Relaxed crystal structures

Nb4InC2As (P-6m2), relaxed in r2SCAN:
{"group": "P-6m2", "cell": {"a": 3.263, "c": 13.141}, "sites": [["Nb", "2g", 0, 0, 0.3583], ["Nb", "2h", "1/3", "2/3", 0.1818], ["In", "1a", 0, 0, 0], ["C", "2i", "2/3", "1/3", 0.2669], ["As", "1d", "1/3", "2/3", 0.5]]}

Nb3SnC2 (P63/mmc), relaxed in r2SCAN:
{"group": "P6_3/mmc", "cell": {"a": 3.187, "c": 19.446}, "sites": [["Nb", "2a", 0, 0, 0], ["Nb", "4f", "1/3", "2/3", 0.128], ["Sn", "2b", 0, 0, 0.25], ["C", "4f", "1/3", "2/3", 0.5676]]}
